Relaxed structures from a DFT study of the CsCl-type RhAl(110) / 8 C atoms per nm² / CsCl-type RhAl(110) junction

They can include metastable forms and reference structures, such as a clean host or a free molecule. Learned potentials proposed many of the starting structures, and made any amorphous part.

The stack (Al53C5Rh53), relaxed in r2SCAN under constraints:
111
Lattice="7.2959 0 0 2.432 8.5983 0 0 0 35" pbc="T T F"
Rh 3.648 0 6.5
Al 6.08 0.86 6.5
Rh 1.216 1.72 6.5
Al 3.648 2.579 6.5
Rh 6.08 3.439 6.5
Al 1.216 4.299 6.5
Rh 3.648 5.159 6.5
Al 6.08 6.019 6.5
Rh 8.512 6.879 6.5
Al 3.648 7.738 6.5
Rh 0 0 8.606
Al 2.432 0.86 8.606
Rh 4.864 1.72 8.606
Al 7.296 2.579 8.606
Rh 2.432 3.439 8.606
Al 4.864 4.299 8.606
Rh 7.296 5.159 8.606
Al 2.432 6.019 8.606
Rh 4.864 6.879 8.606
Al 7.296 7.738 8.606
Rh 3.657 0.01 10.698
Al 6.084 0.858 10.692
Rh 1.204 1.708 10.689
Al 3.643 2.585 10.688
Rh 6.075 3.448 10.721
Al 8.502 4.304 10.7
Rh 3.646 5.164 10.722
Al 6.086 6.02 10.709
Rh 8.518 6.872 10.724
Al 3.653 7.733 10.699
Rh 0.009 0.002 12.802
Al 2.421 0.858 12.794
Rh 4.863 1.729 12.797
Al 7.292 2.581 12.808
Rh 2.412 3.428 12.771
Rh 7.295 5.158 12.844
Rh 4.881 6.886 12.815
Al 7.297 7.745 12.801
Al 4.832 4.334 12.858
Al 2.48 5.979 12.903
Al 3.603 2.607 14.81
Rh 3.635 0.034 14.903
Al 6.086 0.853 14.894
Rh 1.222 1.75 14.912
Rh 6.088 3.41 14.945
Rh 8.482 6.909 14.894
Al 3.641 7.683 14.915
Al 1.265 4.358 14.968
Al 6.062 6.029 14.953
C 4.488 3.767 16.259
C 5.355 4.84 16.586
Al 2.403 5.976 16.924
Rh 7.266 0.011 17.006
Al 2.442 0.869 16.997
Rh 4.917 1.779 17.021
Al 7.375 2.619 17.046
Rh 2.57 3.429 17.016
Al 7.298 7.693 16.967
Rh 4.776 6.969 17.065
C 5.808 4.983 17.962
C 6.46 6.2 18.363
Rh 3.65 0.039 19.143
Al 6.115 0.872 19.111
Rh 1.264 1.724 19.123
Al 1.305 4.267 19.065
Rh 3.713 5.154 19.079
Rh 8.561 6.828 19.111
Al 3.625 7.756 19.126
Al 3.711 2.593 19.163
Rh 6.12 3.369 19.179
C 6.552 6.617 19.706
Rh 4.959 6.858 21.146
Rh 0.065 0.006 21.24
Al 2.482 0.877 21.25
Al 7.349 2.593 21.237
Rh 2.476 3.444 21.237
Al 4.902 4.288 21.21
Rh 7.337 5.186 21.154
Al 2.532 6.011 21.195
Rh 4.918 1.698 21.273
Al 7.391 7.79 21.286
Rh 3.708 0 23.338
Rh 1.279 1.732 23.337
Rh 6.146 3.463 23.321
Al 1.274 4.319 23.336
Rh 3.713 5.179 23.314
Al 6.146 6.029 23.339
Rh 8.583 6.885 23.319
Al 3.723 7.743 23.337
Al 6.15 0.876 23.366
Al 3.708 2.594 23.354
Rh 0.067 0.015 25.436
Al 2.499 0.875 25.436
Rh 4.931 1.734 25.436
Al 7.363 2.594 25.436
Rh 2.499 3.454 25.436
Al 4.931 4.314 25.436
Rh 7.363 5.174 25.436
Al 2.499 6.034 25.436
Rh 4.931 6.893 25.436
Al 7.363 7.753 25.436
Rh 3.715 0.015 27.543
Al 6.147 0.875 27.543
Rh 1.283 1.734 27.543
Al 3.715 2.594 27.543
Rh 6.147 3.454 27.543
Al 1.283 4.314 27.543
Rh 3.715 5.174 27.543
Al 6.147 6.034 27.543
Rh 8.579 6.893 27.543
Al 3.715 7.753 27.543

The stack (Al49C5Rh49), relaxed in r2SCAN under constraints:
103
Lattice="7.2959 0 0 2.432 8.5983 0 0 0 35" pbc="T T F"
Rh 3.648 0 6.5
Al 6.08 0.86 6.5
Rh 1.216 1.72 6.5
Al 3.648 2.579 6.5
Rh 6.08 3.439 6.5
Al 1.216 4.299 6.5
Rh 3.648 5.159 6.5
Al 6.08 6.019 6.5
Rh 8.512 6.879 6.5
Al 3.648 7.738 6.5
Rh 0 0 8.606
Al 2.432 0.86 8.606
Rh 4.864 1.72 8.606
Al 7.296 2.579 8.606
Rh 2.432 3.439 8.606
Al 4.864 4.299 8.606
Rh 7.296 5.159 8.606
Al 2.432 6.019 8.606
Rh 4.864 6.879 8.606
Al 7.296 7.738 8.606
Al 6.075 0.861 10.689
Rh 1.217 1.723 10.708
Al 3.649 2.574 10.695
Rh 6.079 3.444 10.721
Al 8.506 4.293 10.7
Rh 3.645 5.152 10.723
Al 6.079 6.009 10.697
Rh 8.505 6.867 10.717
Al 3.644 7.734 10.688
Rh 6.08 8.593 10.716
Rh 7.292 0.008 12.769
Al 2.423 0.847 12.814
Rh 4.86 1.72 12.814
Al 7.278 2.56 12.832
Rh 2.418 3.41 12.81
Al 2.424 6.004 12.815
Rh 4.861 6.862 12.802
Al 7.296 7.731 12.819
Al 4.848 4.278 12.853
Rh 7.281 5.139 12.85
Al 6.043 0.809 14.947
Rh 1.164 1.643 14.941
Al 3.627 2.511 14.936
Al 1.225 4.238 14.882
Rh 3.592 5.094 14.932
Al 6.049 6.035 14.906
Rh 8.594 6.892 14.92
Al 3.642 7.734 14.851
Rh 6.058 8.558 14.917
Rh 6.05 3.364 15.012
C 6.907 4.604 16.524
C 2.379 6.357 16.693
C 8.229 4.444 16.978
C 6.222 5.746 17.003
Rh 4.377 6.666 17.035
Al 2.317 0.624 17.088
Rh 4.785 1.514 17.111
Rh 2.417 3.085 17.053
Al 7.125 7.545 17.11
Rh 9.557 8.411 17.124
Al 7.176 2.411 17.186
Al 4.755 4.074 17.174
C 1.728 5.47 17.637
Al 5.934 5.792 19.136
Rh 1.043 1.508 19.245
Rh 3.378 4.952 19.156
Rh 5.896 8.385 19.232
Al 5.9 0.642 19.261
Al 3.484 2.351 19.251
Rh 5.862 3.188 19.348
Al 8.274 4.046 19.303
Rh 8.392 6.681 19.272
Al 3.485 7.553 19.274
Rh 4.676 6.633 21.324
Al 2.243 0.624 21.376
Rh 4.649 1.47 21.395
Al 7.095 2.342 21.391
Rh 2.229 3.206 21.356
Al 4.641 4.076 21.36
Rh 7.09 4.937 21.353
Al 2.242 5.794 21.378
Al 7.103 7.507 21.36
Rh 9.544 8.385 21.378
Al 5.881 0.626 23.466
Rh 1.017 1.486 23.466
Al 3.449 2.346 23.466
Rh 5.881 3.205 23.466
Al 8.313 4.065 23.466
Rh 3.449 4.925 23.466
Al 5.881 5.785 23.466
Rh 8.313 6.645 23.466
Al 3.449 7.505 23.466
Rh 5.881 8.364 23.466
Al 2.233 0.626 25.572
Rh 4.665 1.486 25.572
Al 7.097 2.346 25.572
Rh 2.233 3.205 25.572
Al 4.665 4.065 25.572
Rh 7.097 4.925 25.572
Al 2.233 5.785 25.572
Rh 4.665 6.645 25.572
Al 7.097 7.505 25.572
Rh 9.529 8.364 25.572

The stack (Al54C5Rh54), relaxed in r2SCAN under constraints:
113
Lattice="7.2959 0 0 2.432 8.5983 0 0 0 35" pbc="T T F"
Rh 3.648 0 6.5
Al 6.08 0.86 6.5
Rh 1.216 1.72 6.5
Al 3.648 2.579 6.5
Rh 6.08 3.439 6.5
Al 1.216 4.299 6.5
Rh 3.648 5.159 6.5
Al 6.08 6.019 6.5
Rh 8.512 6.879 6.5
Al 3.648 7.738 6.5
Rh 0 0 8.606
Al 2.432 0.86 8.606
Rh 4.864 1.72 8.606
Al 7.296 2.579 8.606
Rh 2.432 3.439 8.606
Al 4.864 4.299 8.606
Rh 7.296 5.159 8.606
Al 2.432 6.019 8.606
Rh 4.864 6.879 8.606
Al 7.296 7.738 8.606
Al 6.078 0.85 10.697
Rh 1.209 1.707 10.717
Al 3.644 2.575 10.688
Rh 6.08 3.434 10.715
Al 8.506 4.3 10.689
Rh 3.649 5.162 10.708
Al 6.081 6.013 10.694
Rh 8.51 6.883 10.721
Al 3.641 7.732 10.7
Rh 6.077 8.591 10.722
Al 2.423 0.844 12.814
Rh 4.86 1.703 12.802
Al 7.295 2.571 12.818
Rh 2.428 3.446 12.77
Al 4.854 4.285 12.813
Rh 7.292 5.16 12.813
Al 2.413 5.999 12.831
Rh 4.85 6.849 12.81
Al 7.279 7.717 12.853
Rh 9.712 8.578 12.851
Al 6.046 0.874 14.906
Rh 1.294 1.729 14.919
Al 3.641 2.572 14.852
Rh 6.058 3.399 14.914
Al 8.473 4.245 14.947
Rh 3.595 5.079 14.94
Al 6.056 5.948 14.937
Al 3.654 7.673 14.882
Rh 6.02 8.531 14.936
Rh 8.478 6.801 15.013
C 9.333 8.036 16.527
C 2.382 1.188 16.688
C 6.219 0.582 17.004
Rh 4.374 1.501 17.041
C 3.361 7.878 16.977
Al 7.122 2.382 17.105
Rh 2.257 3.242 17.128
Al 4.747 4.056 17.085
Rh 7.213 4.946 17.116
Rh 4.843 6.517 17.059
Al 2.309 5.84 17.183
Al 7.182 7.505 17.172
C 1.723 0.306 17.633
Al 5.93 0.623 19.133
Rh 5.893 3.216 19.239
Rh 5.81 8.379 19.166
Rh 1.094 1.508 19.275
Al 3.481 2.384 19.273
Al 8.329 4.07 19.26
Rh 3.471 4.937 19.251
Al 5.913 5.779 19.251
Al 3.411 7.474 19.301
Rh 8.292 6.615 19.351
Rh 4.673 1.463 21.326
Al 7.069 7.504 21.348
Al 2.24 0.623 21.366
Al 7.1 2.338 21.351
Rh 2.243 3.216 21.386
Al 4.672 4.053 21.369
Rh 7.08 4.9 21.409
Al 2.229 5.769 21.387
Rh 4.658 6.632 21.364
Rh 9.519 8.364 21.356
Al 5.877 0.615 23.477
Rh 1.015 1.475 23.462
Al 3.453 2.331 23.477
Rh 5.874 3.18 23.468
Al 8.31 4.055 23.493
Rh 3.45 4.916 23.474
Al 5.876 5.774 23.489
Rh 8.308 6.643 23.467
Al 3.443 7.498 23.478
Rh 5.879 8.356 23.457
Al 2.229 0.614 25.574
Rh 4.661 1.474 25.574
Al 7.093 2.334 25.574
Rh 2.229 3.194 25.574
Al 4.661 4.053 25.574
Rh 7.093 4.913 25.574
Al 2.229 5.773 25.574
Rh 4.661 6.633 25.574
Al 7.093 7.493 25.574
Rh 9.525 8.353 25.574
Al 5.877 0.614 27.68
Rh 1.013 1.474 27.68
Al 3.445 2.334 27.68
Rh 5.877 3.194 27.68
Al 8.309 4.053 27.68
Rh 3.445 4.913 27.68
Al 5.877 5.773 27.68
Rh 8.309 6.633 27.68
Al 3.445 7.493 27.68
Rh 5.877 8.353 27.68

The stack (Al48C5Rh48), relaxed in r2SCAN under constraints:
101
Lattice="7.2959 0 0 2.432 8.5983 0 0 0 35" pbc="T T F"
Rh 3.648 0 6.5
Al 6.08 0.86 6.5
Rh 1.216 1.72 6.5
Al 3.648 2.579 6.5
Rh 6.08 3.439 6.5
Al 1.216 4.299 6.5
Rh 3.648 5.159 6.5
Al 6.08 6.019 6.5
Rh 8.512 6.879 6.5
Al 3.648 7.738 6.5
Rh 0 0 8.606
Al 2.432 0.86 8.606
Rh 4.864 1.72 8.606
Al 7.296 2.579 8.606
Rh 2.432 3.439 8.606
Al 4.864 4.299 8.606
Rh 7.296 5.159 8.606
Al 2.432 6.019 8.606
Rh 4.864 6.879 8.606
Al 7.296 7.738 8.606
Rh 3.651 0.005 10.707
Al 6.073 0.864 10.697
Rh 1.213 1.724 10.713
Al 3.643 2.582 10.704
Rh 6.079 3.441 10.716
Al 1.221 4.3 10.702
Rh 3.651 5.157 10.714
Al 6.091 6.019 10.697
Rh 8.516 6.879 10.703
Al 3.649 7.741 10.69
Al 2.422 0.858 12.811
Rh 4.845 1.72 12.833
Al 7.293 2.577 12.812
Rh 2.428 3.43 12.835
Al 4.879 4.298 12.81
Rh 7.323 5.17 12.805
Al 2.438 6.019 12.815
Rh 4.881 6.897 12.784
Al 7.293 7.743 12.818
Rh 9.711 8.594 12.787
Rh 3.741 5.218 14.847
Rh 3.619 -0.001 14.943
Al 6.045 0.871 14.928
Rh 1.183 1.695 14.927
Rh 6.173 3.512 14.899
Al 6.117 6.035 14.934
Rh 8.534 6.927 14.929
Al 3.662 7.751 14.898
Al 3.586 2.568 14.969
Al 1.244 4.263 15
C 4.252 3.827 16.584
C 2.157 5.178 16.627
Al 2.313 0.778 17.049
Al 7.333 2.494 17.016
C 5.549 3.475 16.954
C 8.749 6.348 16.97
Rh 4.763 6.802 17.036
Al 7.123 7.585 17.045
Rh 9.649 8.477 17.025
Rh 4.707 1.567 17.15
C 3.454 4.873 17.172
Rh 1.12 1.634 19.137
Rh 5.982 3.345 19.057
Al 6.017 5.9 19.086
Rh 8.477 6.736 19.064
Al 6.003 0.725 19.16
Al 3.517 2.499 19.169
Al 8.467 4.18 19.165
Rh 3.612 5.093 19.22
Al 3.593 7.638 19.16
Rh 5.99 8.475 19.164
Rh 4.791 1.61 21.246
Al 4.805 4.191 21.248
Rh 7.221 5.05 21.222
Al 7.225 7.62 21.244
Al 2.351 0.748 21.264
Al 7.207 2.473 21.252
Rh 2.352 3.325 21.267
Al 2.36 5.922 21.254
Rh 4.806 6.786 21.286
Rh 9.642 8.484 21.252
Al 6.007 0.753 23.354
Rh 1.143 1.613 23.354
Al 3.575 2.473 23.354
Rh 6.007 3.332 23.354
Al 8.439 4.192 23.354
Rh 3.575 5.052 23.354
Al 6.007 5.912 23.354
Rh 8.439 6.772 23.354
Al 3.575 7.632 23.354
Rh 6.007 8.491 23.354
Al 2.359 0.753 25.46
Rh 4.791 1.613 25.46
Al 7.223 2.473 25.46
Rh 2.359 3.332 25.46
Al 4.791 4.192 25.46
Rh 7.223 5.052 25.46
Al 2.359 5.912 25.46
Rh 4.791 6.772 25.46
Al 7.223 7.632 25.46
Rh 9.655 8.491 25.46

The stack (Al53C5Rh53), relaxed in r2SCAN under constraints:
111
Lattice="7.2959 0 0 2.432 8.5983 0 0 0 35" pbc="T T F"
Rh 3.648 0 6.5
Al 6.08 0.86 6.5
Rh 1.216 1.72 6.5
Al 3.648 2.579 6.5
Rh 6.08 3.439 6.5
Al 1.216 4.299 6.5
Rh 3.648 5.159 6.5
Al 6.08 6.019 6.5
Rh 8.512 6.879 6.5
Al 3.648 7.738 6.5
Rh 0 0 8.606
Al 2.432 0.86 8.606
Rh 4.864 1.72 8.606
Al 7.296 2.579 8.606
Rh 2.432 3.439 8.606
Al 4.864 4.299 8.606
Rh 7.296 5.159 8.606
Al 2.432 6.019 8.606
Rh 4.864 6.879 8.606
Al 7.296 7.738 8.606
Al 6.082 0.859 10.688
Rh 1.22 1.719 10.711
Al 3.646 2.582 10.692
Rh 6.083 3.449 10.708
Al 8.512 4.307 10.703
Rh 3.647 5.163 10.715
Al 6.084 6.021 10.703
Rh 8.515 6.883 10.718
Al 3.651 7.74 10.702
Rh 6.075 8.588 10.703
Rh 0.008 0.007 12.816
Al 2.447 0.862 12.828
Rh 4.857 1.711 12.758
Al 7.312 2.575 12.784
Rh 2.432 3.447 12.812
Al 4.865 4.306 12.809
Rh 7.302 5.177 12.826
Al 2.427 6.035 12.83
Rh 4.87 6.88 12.817
Al 7.297 7.75 12.824
Rh 6.132 3.41 14.806
Rh 3.648 0.044 14.893
Al 6.066 0.884 14.93
Rh 1.232 1.747 14.931
Al 3.69 2.598 14.905
Rh 3.654 5.187 14.905
Al 3.646 7.785 14.925
Al 1.227 4.336 14.958
Al 6.089 6.028 14.985
Rh 8.499 6.956 14.955
C 7.663 6.495 16.802
Al 5.027 4.312 16.9
Al 2.503 0.919 17.019
Rh 4.952 1.821 17.002
Al 7.375 2.662 17.005
Rh 2.53 3.5 17.016
Rh 4.744 7.057 17.004
Rh 7.21 0.018 17.067
C 6.453 5.78 17.091
Al 2.512 6.023 17.083
C 8.192 7.042 17.989
C 6.188 5.82 18.508
Rh 3.674 0.091 19.141
Al 6.157 0.978 19.095
Rh 1.319 1.823 19.1
Al 3.817 2.666 19.087
Rh 6.301 3.62 19.129
Al 1.47 4.396 19.094
Rh 4.047 5.287 19.113
C 7.238 6.716 19.127
Al 3.655 7.832 19.132
Rh 7.462 5.329 21.089
Al 2.6 6.159 21.124
Al 7.475 7.817 21.062
Rh 0.138 0.144 21.206
Al 2.578 0.978 21.183
Rh 5.016 1.822 21.205
Al 7.459 2.713 21.186
Rh 2.618 3.57 21.168
Al 5.041 4.421 21.213
Rh 4.984 7.014 21.242
Rh 3.82 0.13 23.276
Al 6.246 0.993 23.297
Rh 1.392 1.878 23.285
Al 3.816 2.712 23.295
Rh 6.26 3.586 23.266
Al 1.376 4.459 23.253
Rh 3.808 5.283 23.286
Al 6.255 6.162 23.273
Rh 8.677 7.017 23.251
Al 3.817 7.876 23.285
Rh 0.17 0.14 25.375
Al 2.602 0.999 25.375
Rh 5.034 1.859 25.375
Al 7.466 2.719 25.375
Rh 2.602 3.579 25.375
Al 5.034 4.439 25.375
Rh 7.466 5.299 25.375
Al 2.602 6.158 25.375
Rh 5.034 7.018 25.375
Al 7.466 7.878 25.375
Rh 3.818 0.14 27.481
Al 6.25 0.999 27.481
Rh 1.386 1.859 27.481
Al 3.818 2.719 27.481
Rh 6.25 3.579 27.481
Al 1.386 4.439 27.481
Rh 3.818 5.299 27.481
Al 6.25 6.158 27.481
Rh 8.682 7.018 27.481
Al 3.818 7.878 27.481

The stack (Al53C5Rh53), relaxed in r2SCAN under constraints:
111
Lattice="7.2959 0 0 2.432 8.5983 0 0 0 35" pbc="T T F"
Rh 3.648 0 6.5
Al 6.08 0.86 6.5
Rh 1.216 1.72 6.5
Al 3.648 2.579 6.5
Rh 6.08 3.439 6.5
Al 1.216 4.299 6.5
Rh 3.648 5.159 6.5
Al 6.08 6.019 6.5
Rh 8.512 6.879 6.5
Al 3.648 7.738 6.5
Rh 0 0 8.606
Al 2.432 0.86 8.606
Rh 4.864 1.72 8.606
Al 7.296 2.579 8.606
Rh 2.432 3.439 8.606
Al 4.864 4.299 8.606
Rh 7.296 5.159 8.606
Al 2.432 6.019 8.606
Rh 4.864 6.879 8.606
Al 7.296 7.738 8.606
Rh 3.646 0.001 10.721
Al 6.079 0.861 10.704
Rh 1.215 1.712 10.712
Al 3.652 2.578 10.701
Rh 6.081 3.437 10.701
Al 1.218 4.293 10.701
Rh 3.644 5.157 10.713
Al 6.078 6.017 10.693
Rh 8.51 6.882 10.704
Al 3.639 7.737 10.705
Al 2.425 0.86 12.815
Rh 4.887 1.75 12.82
Al 7.301 2.586 12.82
Rh 2.439 3.416 12.823
Al 4.874 4.303 12.812
Rh 7.297 5.158 12.777
Al 2.428 6.005 12.818
Rh 4.849 6.861 12.803
Al 7.289 7.742 12.814
Rh 9.708 8.597 12.827
Rh 6.01 8.573 14.844
Rh 6.119 3.489 14.936
Al 1.247 4.293 14.91
Rh 3.661 5.145 14.934
Rh 8.463 6.808 14.895
Al 3.65 7.703 14.936
Al 6.051 0.923 14.977
Rh 1.179 1.675 14.951
Al 3.735 2.579 14.981
Al 6.026 6.055 14.979
C 3.12 1.263 16.648
C 7.568 8.526 16.62
C 1.788 1.518 17.036
Rh 7.413 5.292 17.028
C 8.296 7.366 16.951
Al 7.264 2.751 17.067
Rh 2.565 3.519 17.109
Al 4.989 4.449 17.066
Al 2.686 6.117 17.058
Rh 0.15 0.217 17.239
C 4.026 0.432 17.352
Al 6.193 6.252 19.084
Rh 8.655 7.09 19.127
Al 6.198 1.096 19.249
Rh 1.412 1.898 19.169
Al 3.844 2.741 19.213
Rh 6.232 3.647 19.195
Al 1.364 4.494 19.181
Rh 3.801 5.318 19.191
Al 3.891 7.873 19.157
Rh 3.817 0.172 19.34
Rh 0.172 0.188 21.294
Al 2.579 1.056 21.322
Al 7.464 2.78 21.296
Rh 2.582 3.621 21.316
Al 5.028 4.5 21.31
Rh 7.466 5.367 21.29
Al 2.591 6.21 21.278
Rh 5.018 7.048 21.336
Al 7.482 7.913 21.315
Rh 5.041 1.938 21.353
Rh 3.817 0.195 23.411
Al 6.254 1.054 23.428
Rh 1.378 1.91 23.416
Al 3.81 2.779 23.436
Rh 6.253 3.642 23.411
Al 1.377 4.498 23.418
Rh 3.804 5.347 23.411
Al 6.246 6.212 23.426
Rh 8.682 7.077 23.409
Al 3.814 7.927 23.424
Rh 0.166 0.195 25.517
Al 2.598 1.055 25.517
Rh 5.03 1.915 25.517
Al 7.462 2.775 25.517
Rh 2.598 3.635 25.517
Al 5.03 4.494 25.517
Rh 7.462 5.354 25.517
Al 2.598 6.214 25.517
Rh 5.03 7.074 25.517
Al 7.462 7.934 25.517
Rh 3.814 0.195 27.624
Al 6.246 1.055 27.624
Rh 1.382 1.915 27.624
Al 3.814 2.775 27.624
Rh 6.246 3.635 27.624
Al 1.382 4.494 27.624
Rh 3.814 5.354 27.624
Al 6.246 6.214 27.624
Rh 8.678 7.074 27.624
Al 3.814 7.934 27.624

The stack (Al53C5Rh53), relaxed in r2SCAN under constraints:
111
Lattice="7.2959 0 0 2.432 8.5983 0 0 0 35" pbc="T T F"
Rh 3.648 0 6.5
Al 6.08 0.86 6.5
Rh 1.216 1.72 6.5
Al 3.648 2.579 6.5
Rh 6.08 3.439 6.5
Al 1.216 4.299 6.5
Rh 3.648 5.159 6.5
Al 6.08 6.019 6.5
Rh 8.512 6.879 6.5
Al 3.648 7.738 6.5
Rh 0 0 8.606
Al 2.432 0.86 8.606
Rh 4.864 1.72 8.606
Al 7.296 2.579 8.606
Rh 2.432 3.439 8.606
Al 4.864 4.299 8.606
Rh 7.296 5.159 8.606
Al 2.432 6.019 8.606
Rh 4.864 6.879 8.606
Al 7.296 7.738 8.606
Rh 3.66 0.011 10.698
Al 6.085 0.859 10.69
Rh 1.207 1.71 10.684
Al 3.645 2.583 10.69
Rh 6.075 3.445 10.722
Al 8.501 4.303 10.698
Rh 3.646 5.163 10.719
Al 6.086 6.02 10.71
Rh 8.518 6.871 10.725
Al 3.653 7.735 10.699
Rh 0.009 0.015 12.791
Al 2.421 0.851 12.796
Rh 4.868 1.72 12.806
Al 7.294 2.581 12.818
Rh 2.412 3.429 12.761
Rh 7.293 5.154 12.843
Rh 4.878 6.884 12.808
Al 7.294 7.747 12.805
Al 4.832 4.328 12.856
Al 2.482 5.982 12.902
Al 3.584 2.546 14.786
Rh 3.625 0.011 14.933
Al 6.088 0.844 14.927
Rh 1.227 1.747 14.908
Al 6.07 6.042 14.939
Rh 8.496 6.912 14.862
Al 3.611 7.692 14.908
Rh 6.089 3.417 14.961
Al 1.276 4.348 14.96
C 4.382 3.757 16.149
C 5.163 4.861 16.465
Rh 7.302 0.062 17.039
Rh 4.954 1.798 17.043
Rh 2.568 3.375 17.028
Al 2.294 5.976 16.975
Rh 4.705 6.947 17.025
Al 7.297 7.731 17.05
Al 2.483 0.852 17.062
Al 7.404 2.612 17.058
C 5.425 5.159 17.853
C 7.767 5.951 17.931
C 6.755 5.131 18.241
Al 1.377 4.372 19.114
Rh 3.792 5.217 19.124
Rh 3.764 0.109 19.179
Al 6.177 0.94 19.169
Rh 1.314 1.802 19.175
Al 3.769 2.628 19.185
Al 3.793 7.825 19.204
Rh 6.213 3.462 19.26
Rh 8.731 7.052 19.346
Rh 0.14 0.126 21.326
Al 2.559 0.941 21.286
Rh 4.978 1.801 21.317
Al 7.424 2.675 21.31
Rh 2.558 3.53 21.269
Al 4.995 4.418 21.279
Rh 7.439 5.244 21.313
Al 2.595 6.103 21.305
Rh 4.998 6.969 21.302
Al 7.393 7.82 21.288
Rh 3.779 0.092 23.406
Al 6.208 0.952 23.41
Rh 1.351 1.82 23.4
Al 3.771 2.671 23.4
Rh 6.197 3.528 23.402
Al 1.331 4.397 23.385
Rh 3.77 5.24 23.399
Al 6.21 6.107 23.393
Rh 8.646 6.975 23.395
Al 3.791 7.824 23.387
Rh 0.128 0.091 25.496
Al 2.56 0.951 25.496
Rh 4.992 1.811 25.496
Al 7.424 2.671 25.496
Rh 2.56 3.53 25.496
Al 4.992 4.39 25.496
Rh 7.424 5.25 25.496
Al 2.56 6.11 25.496
Rh 4.992 6.97 25.496
Al 7.424 7.829 25.496
Rh 3.776 0.091 27.603
Al 6.208 0.951 27.603
Rh 1.344 1.811 27.603
Al 3.776 2.671 27.603
Rh 6.208 3.53 27.603
Al 1.344 4.39 27.603
Rh 3.776 5.25 27.603
Al 6.208 6.11 27.603
Rh 8.64 6.97 27.603
Al 3.776 7.829 27.603

The stack (Al48C5Rh48), relaxed in r2SCAN under constraints:
101
Lattice="7.2959 0 0 2.432 8.5983 0 0 0 35" pbc="T T F"
Rh 3.648 0 6.5
Al 6.08 0.86 6.5
Rh 1.216 1.72 6.5
Al 3.648 2.579 6.5
Rh 6.08 3.439 6.5
Al 1.216 4.299 6.5
Rh 3.648 5.159 6.5
Al 6.08 6.019 6.5
Rh 8.512 6.879 6.5
Al 3.648 7.738 6.5
Rh 0 0 8.606
Al 2.432 0.86 8.606
Rh 4.864 1.72 8.606
Al 7.296 2.579 8.606
Rh 2.432 3.439 8.606
Al 4.864 4.299 8.606
Rh 7.296 5.159 8.606
Al 2.432 6.019 8.606
Rh 4.864 6.879 8.606
Al 7.296 7.738 8.606
Al 6.078 0.858 10.691
Rh 1.219 1.73 10.693
Al 3.637 2.584 10.723
Rh 6.064 3.412 10.691
Al 1.22 4.296 10.702
Rh 3.648 5.17 10.71
Al 6.084 6.01 10.7
Rh 8.517 6.886 10.711
Al 3.647 7.745 10.688
Rh 6.085 8.593 10.719
Rh 7.258 5.157 12.737
Rh 0.008 0.019 12.778
Al 2.437 0.889 12.815
Rh 4.888 1.689 12.812
Rh 2.441 3.443 12.806
Al 4.855 4.273 12.811
Rh 4.836 6.894 12.79
Al 7.323 2.612 12.85
Al 2.366 6.002 12.884
Al 7.351 7.696 12.894
Al 6.096 6.06 14.752
Al 3.609 7.818 14.817
Rh 3.62 0 14.927
Al 6.075 0.782 14.924
Rh 1.195 1.702 14.946
Al 3.646 2.549 14.889
Rh 6.05 3.381 14.942
Rh 3.713 5.126 14.929
C 7.002 4.764 16.198
C 2.077 5.489 16.247
C 2.694 6.673 16.266
C 8.38 4.609 16.37
C 6.539 5.959 16.808
Rh 2.534 3.36 17.005
Rh 4.664 6.814 16.996
Al 2.452 0.82 17.051
Rh 4.906 1.647 17.066
Al 7.327 2.536 17.088
Al 4.984 4.227 17.136
Al 7.345 7.713 17.107
Rh 2.421 8.525 17.113
Al 6.159 5.933 19.077
Al 6.092 0.789 19.208
Rh 1.245 1.678 19.179
Al 3.681 2.516 19.188
Rh 6.119 3.331 19.243
Al 1.245 4.276 19.166
Rh 3.695 5.07 19.213
Al 3.65 7.65 19.208
Rh 6.069 8.54 19.177
Rh 8.527 6.84 19.303
Al 2.46 0.797 21.305
Rh 4.876 1.639 21.324
Al 7.327 2.516 21.32
Rh 2.452 3.371 21.302
Al 4.88 4.236 21.292
Rh 7.313 5.09 21.3
Al 2.468 5.955 21.308
Rh 4.903 6.813 21.289
Al 7.325 7.675 21.303
Rh 2.487 8.567 21.326
Al 6.109 0.797 23.404
Rh 1.245 1.657 23.404
Al 3.677 2.517 23.404
Rh 6.109 3.377 23.404
Al 1.245 4.237 23.404
Rh 3.677 5.097 23.404
Al 6.109 5.956 23.404
Rh 8.541 6.816 23.404
Al 3.677 7.676 23.404
Rh 6.109 8.536 23.404
Al 2.461 0.797 25.51
Rh 4.893 1.657 25.51
Al 7.325 2.517 25.51
Rh 2.461 3.377 25.51
Al 4.893 4.237 25.51
Rh 7.325 5.097 25.51
Al 2.461 5.956 25.51
Rh 4.893 6.816 25.51
Al 7.325 7.676 25.51
Rh 2.461 8.536 25.51
